Relaxed structures from a DFT study of these cases:
- Al on In's site with added H near the interface of amorphous HfO2 on amorphous In3GaZn2O8
- Al on In's site near the interface of amorphous HfO2 on amorphous In3GaZn2O8

They can include metastable forms and reference structures, such as a clean host or a free molecule. Learned potentials proposed many of the starting structures, and made any amorphous part.

A periodic cell (Ga10HHf40In30O160Zn20, net moment 1 μB), relaxed in r2SCAN:
261
Lattice="11 0 0 0 11 0 0 0 26.6804" pbc="T T T"
O 4.306 5.742 0.323
In 1.713 9.267 0.268
O 5.041 0.01 0.511
Ga 0.821 4.1 0.718
O 3.461 8.265 0.725
In 9.605 1.84 0.934
O 10.489 5.4 0.889
Zn 5.021 1.88 1.061
O 0.398 7.779 1.106
O 6.956 5.317 1.418
Zn 6.894 7.424 1.425
O 7.414 9.645 1.459
O 8.847 7.343 1.583
In 9.614 9.391 1.802
O 0.528 2.641 1.871
O 0.697 10.199 1.912
In 1.818 0.968 2.037
O 1.91 5.033 2.024
In 4.833 9.513 1.966
In 3.643 6.505 2.114
Zn 7.213 0.422 2.233
In 8.841 5.271 2.302
O 3.518 2.181 2.393
Zn 5.893 4.112 2.439
Ga 0.717 6.47 2.395
O 9.222 0.408 2.472
O 6.342 2.253 2.541
O 9.063 3.202 2.726
O 5.369 7.609 2.755
O 3.122 10.431 2.96
Zn 2.988 3.801 3.319
O 2.095 7.342 3.304
O 4.563 5.008 3.471
O 5.803 10.704 3.523
O 10.513 5.856 3.651
Zn 4.301 0.913 3.753
In 1.56 9.259 3.765
In 10.913 3.478 3.899
O 10.286 9.081 3.907
Zn 7.706 2.41 3.969
O 0.68 1.335 4.136
O 7.887 5.6 4.23
In 9.976 0.147 4.513
In 5.784 6.56 4.644
In 9.247 7.359 4.663
O 7.293 8.076 4.846
O 1.833 3.769 4.911
O 8.03 0.695 4.964
In 6.688 9.935 5.289
O 3.534 1.376 5.43
O 9.809 3.673 5.644
O 7.051 3.083 5.702
O 3.856 6.864 5.672
O 1.894 9.231 5.847
Ga 8.084 4.644 5.858
In 1.561 1.707 6.021
In 2.617 5.255 6.23
O 4.771 9.669 6.285
O 6.313 5.503 6.367
O 10.813 0.16 6.473
O 9.867 7.965 6.551
Ga 3.42 8.392 6.57
Ga 4.304 0.388 6.771
Zn 5.496 3.593 6.867
Zn 0.259 9.217 6.931
In 7.63 1.423 6.99
H 2.235 10.495 7.115
O 7.462 10.347 7.2
O 5.532 1.549 7.415
O 3.801 4.182 7.506
O 8.808 5.335 7.454
O 1.012 5.573 7.455
O 2.705 0.116 7.721
In 10.564 4.032 7.679
O 0.937 2.347 7.924
Ga 9.14 7.077 7.947
O 9.109 2.339 8.082
Zn 6.374 6.065 8.175
O 2.931 8.069 8.326
In 10.393 0.613 8.519
O 6.331 4.072 8.795
O 7.532 7.566 8.762
O 0.526 9.764 8.831
Zn 1.485 6.737 8.968
In 7.028 9.692 9.093
O 10.426 7.038 9.282
Zn 5.392 1.305 9.416
Zn 2.044 2.092 9.471
In 4.317 4.465 9.554
In 2.644 9.75 9.603
O 4.936 10.381 9.607
O 7.274 1.19 9.67
In 8.023 3.363 9.742
O 9.077 10.045 9.707
O 10.057 4.258 9.806
O 5.281 6.42 9.83
O 3.962 2.446 9.885
O 2.643 5.643 10.24
Ga 10.517 8.819 10.237
O 10.459 1.238 10.488
O 2.303 0.487 10.68
O 1.364 8.047 10.698
Ga 9.809 5.926 10.78
In 7.018 7.075 11.003
In 3.768 7.197 11.101
In 8.552 0.567 11.215
O 1.641 2.975 11.241
O 8.014 5.269 11.166
O 6.657 9.111 11.163
O 9.175 7.679 11.327
In 10.583 3.055 11.618
O 3.554 9.162 11.637
Ga 5.162 10.138 11.575
Zn 0.775 0.407 11.839
O 8.478 2.69 11.754
In 3.585 1.929 11.946
O 4.058 4.082 12.094
In 2.035 4.811 12.131
O 10.823 9.709 12.06
O 5.448 0.906 12.225
O 10.874 5.259 12.182
O 5.399 6.778 12.539
In 1.352 8.364 12.791
Zn 8.048 4.223 12.895
O 8.094 10.727 13.031
O 10.809 1.517 13.144
In 9.139 8.817 13.095
O 2.592 6.61 13.192
Ga 4.991 5.117 13.26
O 2.591 0.984 13.543
O 5.226 9.871 13.676
O 6.399 4.101 13.792
O 10.715 7.524 13.873
O 1.218 3.937 13.967
Zn 5.878 8.058 13.987
O 7.731 7.707 14.054
Hf 6.372 0.442 14.219
Zn 3.39 10.374 14.332
O 9.204 4.595 14.402
Hf 10.973 5.608 14.384
Zn 9.771 0.717 14.66
Hf 1.174 2.033 14.69
O 2.245 8.781 14.682
O 4.316 5.308 14.995
O 5.192 1.941 15.08
O 8.08 0.439 15.399
Hf 3.143 7.003 15.352
O 0.478 10.948 15.367
Zn 8.285 6.728 15.562
O 10.425 2.424 15.66
O 4.901 7.992 15.669
Hf 5.815 3.908 15.766
O 1.487 5.931 15.835
O 2.458 2.389 16.218
O 5.857 10.783 16.177
O 9.995 5.967 16.253
O 3.113 10.736 16.28
O 7.479 2.812 16.366
Hf 9.252 3.871 16.423
O 6.944 5.466 16.371
Hf 1.362 9.749 16.661
Hf 4.34 1.218 16.845
O 7.643 7.96 17.037
Hf 5.815 8.954 17.201
Hf 7.788 0.93 17.322
O 4.653 3.419 17.338
O 2.514 7.845 17.289
O 10.804 8.305 17.365
O 0.136 4.123 17.582
Hf 0.646 6.434 17.66
O 9.483 10.699 17.655
Hf 2.019 3.329 17.906
O 9.238 2.094 18.241
O 8.62 4.66 18.205
O 5.943 1.29 18.313
Hf 7.073 6.036 18.34
Hf 9.043 8.822 18.326
O 5.307 7.405 18.422
O 4.49 9.921 18.519
O 7.227 10.042 18.519
O 1.291 10.683 18.463
O 3.36 1.891 18.668
O 2.185 5.196 18.71
O 0.892 2.148 19.113
Hf 10.485 0.577 19.224
O 5.973 4.833 19.336
Hf 5.235 3.014 19.438
Hf 10.046 3.691 19.427
Hf 3.592 8.162 19.35
O 10.672 5.883 19.495
O 8.342 7.203 19.482
O 1.475 7.729 19.725
O 10.008 9.498 19.99
Hf 5.904 10.718 20.037
Hf 2.502 0.679 20.081
O 6.824 2.455 20.499
Hf 1.52 5.79 20.634
O 3.616 6.599 20.645
O 4.516 1.051 20.722
O 9.825 1.953 20.699
O 8.711 4.513 20.725
O 2.718 9.711 20.719
O 5.092 9.06 20.91
O 0.637 0.191 20.997
O 0.486 4.003 21.026
O 4.271 3.703 21.123
Hf 9.286 6.36 21.137
Hf 0.699 9.083 21.184
O 7.341 10.685 21.381
O 2.295 1.933 21.704
O 0.093 6.992 21.872
Hf 7.485 3.496 21.992
Hf 0.315 2.152 22.076
O 8.021 7.626 22.084
Hf 4.388 5.506 22.201
O 6.4 5.211 22.374
O 2.252 5.649 22.525
Hf 4.142 2.16 22.643
Hf 3.906 9.14 22.583
Hf 8.205 9.54 22.657
O 1.959 8.572 22.809
O 10.219 9.412 22.788
O 4.177 0.04 23.107
O 8.84 5.377 23.075
O 6.181 2.368 23.245
O 8.891 2.616 23.268
O 4.805 7.372 23.264
O 4.026 4.064 23.607
O 0.598 0.683 23.721
O 0.436 3.261 23.797
Hf 7.239 6.601 23.795
Hf 1.341 6.879 23.818
O 7.263 8.662 24.251
O 8.606 10.929 24.251
Hf 9.722 4.205 24.525
O 3.211 1.853 24.553
Hf 7.51 1.711 24.674
Hf 10.502 10.255 24.688
O 3.738 9.2 24.848
O 6.119 0.196 24.918
O 10.915 5.918 24.886
O 5.738 5.793 24.995
O 2.792 6.309 25.035
O 0.578 8.51 25.231
Hf 4.109 0.123 25.256
Hf 1.168 1.897 25.269
O 8.036 3.517 25.481
O 8.382 6.284 25.487
Hf 3.857 4.316 25.58
Hf 4.47 7.384 25.594
Hf 7.273 9.891 26.064
O 10.826 0.572 26.197
O 10.587 3.128 26.167
O 9.28 9.152 26.206
O 5.29 3.149 26.339
O 2.156 3.532 26.266
Zn 6.757 4.697 26.293
Hf 10.019 7.123 26.335
O 2.365 0.321 26.491
O 6.035 8.29 26.537
O 7.902 0.97 26.643

A periodic cell (Ga10HHf40In30O160Zn20, net moment 1 μB), relaxed in r2SCAN:
261
Lattice="11 0 0 0 11 0 0 0 26.6804" pbc="T T T"
O 4.307 5.728 0.325
In 1.708 9.261 0.262
O 5.047 0 0.496
Ga 0.815 4.089 0.728
O 3.452 8.252 0.715
In 9.59 1.848 0.923
O 10.484 5.396 0.893
Zn 5.016 1.868 1.07
O 0.387 7.778 1.113
O 6.956 5.298 1.416
Zn 6.877 7.394 1.42
O 7.393 9.651 1.463
O 8.829 7.335 1.576
In 9.59 9.384 1.783
O 0.518 2.626 1.872
O 0.671 10.208 1.889
In 1.816 0.972 2.025
O 1.903 5.018 2.023
In 4.835 9.499 1.95
In 3.632 6.489 2.112
Zn 7.192 0.412 2.276
In 8.838 5.263 2.314
O 9.204 0.409 2.435
O 3.522 2.171 2.406
Zn 5.874 4.114 2.445
Ga 0.703 6.45 2.393
O 6.363 2.262 2.502
O 9.082 3.202 2.741
O 5.358 7.595 2.749
O 3.108 10.418 2.912
Zn 2.986 3.782 3.347
O 2.087 7.324 3.288
O 4.555 5.006 3.485
O 5.763 10.692 3.527
O 10.489 5.873 3.654
In 1.53 9.245 3.687
Zn 4.245 0.869 3.788
Zn 7.688 2.452 3.949
In 10.934 3.463 3.937
O 10.241 9.091 3.889
O 0.691 1.321 4.149
O 7.86 5.615 4.234
In 9.936 0.177 4.444
In 9.196 7.372 4.642
In 5.745 6.57 4.667
O 7.976 0.7 4.902
O 1.827 3.802 4.909
O 7.244 8.088 4.872
In 6.623 9.944 5.317
O 3.519 1.39 5.452
O 9.78 3.688 5.649
O 7.024 3.11 5.676
O 3.831 6.906 5.69
O 1.848 9.254 5.735
Ga 8.066 4.664 5.867
In 1.538 1.503 6.097
In 2.611 5.265 6.23
O 4.725 9.728 6.337
O 10.67 0.192 6.427
O 6.299 5.512 6.391
O 9.841 7.948 6.536
Ga 3.346 8.47 6.532
Zn 0.194 9.252 6.733
Ga 4.222 0.434 6.866
In 7.621 1.431 6.909
Zn 5.482 3.588 6.887
O 7.506 10.351 7.19
O 5.561 1.552 7.426
O 3.793 4.202 7.529
O 8.798 5.342 7.474
O 1.011 5.604 7.464
In 10.575 4.049 7.657
O 2.723 0.363 7.907
O 0.856 2.336 7.92
Ga 9.15 7.081 7.959
O 9.029 2.37 8.079
H 1.447 10.506 8.1
Zn 6.379 6.068 8.195
O 2.909 8.123 8.301
In 10.296 0.668 8.492
O 0.705 9.983 8.54
O 6.325 4.055 8.82
O 7.551 7.575 8.794
Zn 1.505 6.796 8.95
In 7.105 9.727 9.105
Zn 2.178 1.921 9.327
O 10.431 7.047 9.308
Zn 5.467 1.304 9.422
In 4.299 4.461 9.573
In 2.854 9.757 9.636
O 7.336 1.009 9.701
In 8.025 3.369 9.747
O 9.24 9.971 9.664
O 5.001 10.367 9.658
O 10.067 4.246 9.794
O 4.03 2.426 9.901
O 5.306 6.405 9.862
O 2.635 5.712 10.255
Ga 10.466 8.741 10.384
O 10.475 1.19 10.484
O 2.344 0.434 10.743
O 1.304 8.23 10.655
Ga 9.819 5.885 10.786
In 7.051 7.075 11.009
O 1.691 2.958 11.174
O 8.028 5.253 11.176
In 3.841 7.143 11.196
O 6.754 9.123 11.189
In 8.613 0.532 11.274
O 9.202 7.638 11.41
In 10.636 3.024 11.559
Ga 5.243 10.125 11.623
O 8.507 2.672 11.727
O 3.629 9.116 11.657
Zn 0.797 0.381 11.845
In 3.59 1.912 11.932
O 4.085 4.099 12.069
In 2.047 4.783 12.113
O 10.893 5.23 12.181
O 10.788 9.724 12.162
O 5.473 0.905 12.263
O 5.477 6.752 12.583
In 1.373 8.375 12.792
Zn 8.074 4.18 12.901
O 10.832 1.521 13.132
O 8.124 10.721 13.083
O 2.618 6.615 13.152
In 9.158 8.8 13.193
Ga 5.033 5.081 13.269
O 2.626 0.984 13.564
O 5.263 9.856 13.693
O 6.424 4.053 13.811
O 10.761 7.493 13.882
O 1.258 3.925 13.962
Zn 5.902 8.041 14.034
O 7.75 7.694 14.117
Hf 6.382 0.452 14.248
Zn 3.417 10.368 14.342
O 9.214 4.577 14.412
Hf 10.991 5.575 14.385
Zn 9.784 0.714 14.657
Hf 1.196 2.022 14.688
O 2.272 8.773 14.673
O 4.327 5.3 14.986
O 5.194 1.936 15.111
O 8.091 0.468 15.42
Hf 3.153 6.997 15.356
O 0.484 10.931 15.363
Zn 8.301 6.697 15.607
O 10.447 2.417 15.656
O 4.905 7.982 15.693
Hf 5.815 3.902 15.791
O 1.505 5.914 15.832
O 2.462 2.373 16.229
O 5.865 10.771 16.189
O 10.016 5.947 16.254
O 3.12 10.72 16.285
O 7.481 2.821 16.392
Hf 9.271 3.851 16.434
O 6.921 5.474 16.39
Hf 1.367 9.741 16.67
Hf 4.339 1.203 16.863
O 7.649 7.955 17.058
Hf 5.824 8.95 17.223
Hf 7.794 0.933 17.342
O 2.511 7.837 17.281
O 4.639 3.422 17.355
O 10.806 8.297 17.368
O 0.152 4.115 17.588
Hf 0.659 6.426 17.661
O 9.486 10.698 17.665
Hf 2.035 3.326 17.913
O 9.255 2.101 18.235
O 8.632 4.667 18.203
O 5.944 1.288 18.321
Hf 9.052 8.819 18.339
Hf 7.079 6.032 18.36
O 5.312 7.405 18.442
O 4.494 9.924 18.526
O 7.233 10.041 18.533
O 1.295 10.679 18.465
O 3.365 1.88 18.677
O 2.194 5.197 18.715
O 0.904 2.145 19.122
Hf 10.494 0.578 19.228
Hf 5.236 3.01 19.45
Hf 10.057 3.696 19.432
O 5.979 4.827 19.351
Hf 3.6 8.165 19.371
O 10.681 5.883 19.494
O 8.349 7.204 19.494
O 1.484 7.73 19.73
O 10.015 9.498 19.997
Hf 5.907 10.72 20.049
Hf 2.504 0.679 20.094
O 6.83 2.448 20.499
Hf 1.526 5.79 20.638
O 4.518 1.054 20.731
O 9.827 1.954 20.696
O 8.71 4.513 20.719
O 3.621 6.598 20.655
O 2.72 9.712 20.73
O 5.09 9.058 20.916
O 0.638 0.189 21.002
O 0.486 4.005 21.031
O 4.269 3.702 21.129
Hf 9.291 6.357 21.146
Hf 0.702 9.082 21.192
O 7.341 10.683 21.39
O 2.292 1.935 21.711
O 0.099 6.99 21.875
Hf 7.488 3.495 21.991
Hf 0.311 2.15 22.082
O 8.022 7.619 22.088
Hf 4.39 5.504 22.212
O 6.401 5.208 22.377
O 2.252 5.646 22.53
Hf 3.904 9.137 22.595
Hf 4.141 2.161 22.651
Hf 8.205 9.533 22.662
O 1.96 8.568 22.817
O 10.22 9.404 22.79
O 4.168 0.041 23.108
O 8.841 5.372 23.072
O 6.18 2.367 23.237
O 8.895 2.614 23.262
O 4.806 7.368 23.27
O 4.025 4.062 23.612
O 0.594 0.68 23.718
O 0.435 3.261 23.8
Hf 7.238 6.596 23.801
Hf 1.339 6.874 23.824
O 8.608 10.925 24.241
O 7.261 8.657 24.255
Hf 9.718 4.204 24.528
O 3.207 1.855 24.556
Hf 7.51 1.702 24.664
Hf 10.498 10.253 24.689
O 3.741 9.197 24.848
O 6.116 0.189 24.901
O 10.913 5.915 24.89
O 5.738 5.787 24.999
O 2.788 6.303 25.04
O 0.572 8.505 25.233
Hf 4.106 0.123 25.255
Hf 1.163 1.894 25.27
O 8.03 3.511 25.472
O 8.385 6.272 25.484
Hf 3.849 4.304 25.586
Hf 4.467 7.376 25.596
Hf 7.259 9.895 26.069
O 10.82 0.573 26.191
O 10.581 3.129 26.167
O 9.27 9.15 26.205
O 5.28 3.133 26.336
O 2.149 3.522 26.272
Zn 6.744 4.674 26.296
Hf 10.013 7.117 26.339
O 2.36 0.315 26.485
O 6.028 8.283 26.542
O 7.902 0.965 26.619

A periodic cell (Ga10HHf40In30O160Zn20, charge -1), relaxed in r2SCAN:
261
Lattice="11 0 0 0 11 0 0 0 26.6804" pbc="T T T"
O 4.354 5.733 0.32
In 1.724 9.246 0.276
O 5.08 0.016 0.501
O 3.479 8.26 0.712
Ga 0.836 4.087 0.752
O 10.492 5.385 0.896
In 9.635 1.82 0.967
Zn 5.116 1.884 1.088
O 0.4 7.781 1.135
O 7.002 5.285 1.435
Zn 6.899 7.37 1.432
O 7.414 9.666 1.487
O 8.845 7.339 1.577
In 9.627 9.381 1.804
O 0.613 2.604 1.923
In 4.89 9.512 1.948
O 0.72 10.215 1.911
In 1.915 0.953 1.951
O 1.937 5.087 1.959
In 3.651 6.511 2.094
Zn 7.239 0.406 2.345
In 8.892 5.25 2.336
O 3.594 2.175 2.404
Ga 0.735 6.474 2.44
O 9.247 0.39 2.501
O 6.455 2.281 2.518
Zn 5.956 4.128 2.537
O 9.168 3.184 2.74
O 5.369 7.609 2.751
O 3.154 10.425 2.897
Zn 3.026 3.803 3.281
O 2.123 7.366 3.309
O 4.588 5.04 3.479
O 5.786 10.707 3.554
O 10.489 5.931 3.667
In 1.58 9.284 3.74
Zn 4.249 0.866 3.833
O 10.286 9.052 3.882
Zn 7.805 2.434 3.979
In 0.002 3.319 4.012
O 7.859 5.601 4.21
O 0.667 1.233 4.306
In 9.939 0.058 4.566
O 1.831 4.028 4.726
In 5.702 6.61 4.685
In 9.201 7.362 4.659
O 7.245 8.095 4.822
O 8.005 0.674 4.948
In 6.636 9.932 5.348
O 3.489 1.37 5.473
O 7.003 3.086 5.648
O 9.708 3.566 5.605
O 3.787 6.957 5.745
Ga 8.044 4.644 5.831
O 1.965 9.548 5.778
In 1.54 0.937 6.248
In 2.546 5.284 6.23
O 6.295 5.515 6.344
O 4.759 9.727 6.341
O 9.764 7.968 6.539
O 10.637 10.869 6.553
Ga 3.345 8.502 6.657
Zn 5.464 3.587 6.835
Ga 4.289 0.444 6.864
In 7.606 1.436 6.948
Zn 0.393 8.976 7.026
O 7.438 10.367 7.236
H 1.382 7.586 7.252
O 5.568 1.595 7.434
O 8.791 5.287 7.418
O 3.818 4.258 7.47
O 0.971 5.251 7.52
In 10.491 3.836 7.664
O 2.801 0.356 7.913
O 0.796 2.116 7.909
Ga 9.078 7.037 7.922
O 9.046 2.263 8.109
Zn 6.394 6.018 8.166
O 3.308 8.24 8.529
In 10.297 0.502 8.575
O 6.339 4.029 8.775
Zn 1.318 6.663 8.848
O 7.497 7.555 8.758
O 0.55 9.752 8.927
In 7.011 9.674 9.127
O 10.342 6.996 9.267
Zn 5.411 1.339 9.444
Zn 2.064 2.034 9.373
In 4.311 4.435 9.529
In 2.665 9.977 9.522
O 9.055 10.003 9.747
O 4.971 10.438 9.672
O 7.273 1.196 9.762
In 7.986 3.326 9.802
O 9.985 4.212 9.81
O 5.332 6.331 9.807
O 3.957 2.446 9.893
O 2.634 5.651 10.106
Ga 10.524 8.758 10.274
O 10.413 1.21 10.527
In 3.713 7.39 10.542
O 1.287 7.87 10.721
O 2.285 0.541 10.789
Ga 9.76 5.895 10.779
In 6.965 7.049 11.072
O 1.624 3.031 11.157
O 7.97 5.249 11.19
O 6.596 9.075 11.176
In 8.539 0.554 11.28
O 9.145 7.651 11.341
In 10.594 3.044 11.625
O 3.481 9.14 11.603
Ga 5.112 10.128 11.614
O 8.485 2.682 11.827
Zn 0.724 0.375 11.856
In 3.54 1.967 11.956
In 2.017 4.888 12.016
O 4.012 4.104 12.082
O 10.827 9.664 12.069
O 10.851 5.253 12.168
O 5.407 0.908 12.271
O 5.254 6.82 12.492
In 1.393 8.331 12.772
Zn 8.075 4.236 12.938
In 9.134 8.778 13.113
O 8.055 10.666 13.054
O 10.804 1.494 13.172
Ga 4.957 5.158 13.217
O 2.246 6.47 13.439
O 2.614 1.018 13.597
O 5.184 9.856 13.677
O 6.382 4.159 13.767
O 1.216 3.904 13.92
O 10.698 7.561 13.924
O 7.676 7.67 14.027
Zn 5.811 8.022 13.961
Hf 6.351 0.426 14.212
O 9.255 4.647 14.41
Hf 0.081 5.647 14.376
Zn 3.367 10.382 14.355
Zn 9.781 0.72 14.709
Hf 1.18 2.06 14.684
O 2.253 8.779 14.699
O 4.32 5.321 14.983
O 5.216 1.959 15.086
O 8.068 0.463 15.401
Hf 3.109 6.968 15.378
O 0.469 10.939 15.394
Zn 8.315 6.726 15.53
O 10.428 2.432 15.689
Hf 5.825 3.931 15.739
O 4.878 7.981 15.679
O 1.524 5.835 15.953
O 2.462 2.412 16.229
O 5.835 10.778 16.172
O 10.034 5.995 16.262
O 3.106 10.757 16.309
O 7.501 2.842 16.364
Hf 9.275 3.909 16.407
O 6.962 5.479 16.365
Hf 1.365 9.752 16.667
Hf 4.338 1.25 16.833
O 7.645 7.968 17.029
Hf 5.806 8.948 17.185
Hf 7.787 0.956 17.319
O 4.677 3.436 17.331
O 2.5 7.841 17.32
O 10.8 8.319 17.39
O 0.117 4.121 17.62
Hf 0.633 6.447 17.695
O 9.477 10.709 17.66
Hf 2.001 3.343 17.912
O 8.625 4.669 18.209
O 5.938 1.301 18.307
O 9.221 2.087 18.284
Hf 7.081 6.04 18.331
Hf 9.032 8.834 18.327
O 5.306 7.404 18.425
O 4.491 9.91 18.532
O 7.221 10.05 18.519
O 1.287 10.686 18.482
O 3.358 1.919 18.675
O 2.183 5.185 18.759
O 0.887 2.148 19.131
Hf 10.477 0.576 19.238
O 5.98 4.843 19.342
Hf 3.591 8.159 19.349
Hf 5.237 3.027 19.428
Hf 10.033 3.688 19.439
O 10.67 5.882 19.524
O 8.345 7.209 19.484
O 1.468 7.725 19.749
O 10.004 9.503 20.002
Hf 5.903 10.716 20.033
Hf 2.499 0.685 20.076
O 6.82 2.457 20.502
O 4.515 1.052 20.72
O 9.819 1.95 20.726
O 8.701 4.52 20.734
Hf 1.52 5.787 20.658
O 3.619 6.609 20.667
O 2.719 9.714 20.728
O 5.099 9.06 20.921
O 0.639 0.194 21.012
O 4.282 3.707 21.131
O 0.475 4.003 21.053
Hf 9.29 6.363 21.141
Hf 0.701 9.087 21.194
O 7.336 10.679 21.39
O 2.298 1.937 21.71
O 0.094 6.991 21.899
Hf 7.488 3.488 21.996
Hf 0.316 2.154 22.086
O 8.027 7.629 22.095
Hf 4.4 5.506 22.208
O 6.413 5.21 22.384
O 2.262 5.645 22.547
Hf 4.149 2.16 22.639
Hf 3.911 9.142 22.582
Hf 8.204 9.543 22.671
O 1.963 8.574 22.823
O 10.221 9.41 22.802
O 4.193 0.043 23.108
O 8.862 5.377 23.088
O 6.187 2.366 23.253
O 8.897 2.622 23.285
O 4.806 7.373 23.276
O 4.037 4.064 23.618
O 0.604 0.677 23.731
O 0.437 3.256 23.822
Hf 7.265 6.596 23.806
Hf 1.351 6.879 23.833
O 7.275 8.658 24.273
O 8.622 10.932 24.256
O 3.213 1.848 24.551
Hf 9.726 4.213 24.551
Hf 7.525 1.716 24.685
Hf 10.509 10.252 24.699
O 6.141 0.192 24.913
O 10.936 5.913 24.909
O 3.762 9.208 24.852
O 5.767 5.795 24.998
O 2.807 6.313 25.056
O 0.588 8.507 25.248
Hf 4.134 0.13 25.253
Hf 1.176 1.899 25.272
O 8.048 3.521 25.499
O 8.406 6.275 25.493
Hf 3.866 4.308 25.591
Hf 4.495 7.384 25.585
Hf 7.283 9.904 26.093
O 10.854 0.565 26.212
O 10.605 3.116 26.207
O 9.29 9.157 26.227
O 5.304 3.125 26.319
O 2.174 3.512 26.288
Zn 6.748 4.679 26.317
Hf 10.029 7.111 26.363
O 2.393 0.31 26.498
O 7.94 0.967 26.638
O 6.045 8.291 26.571
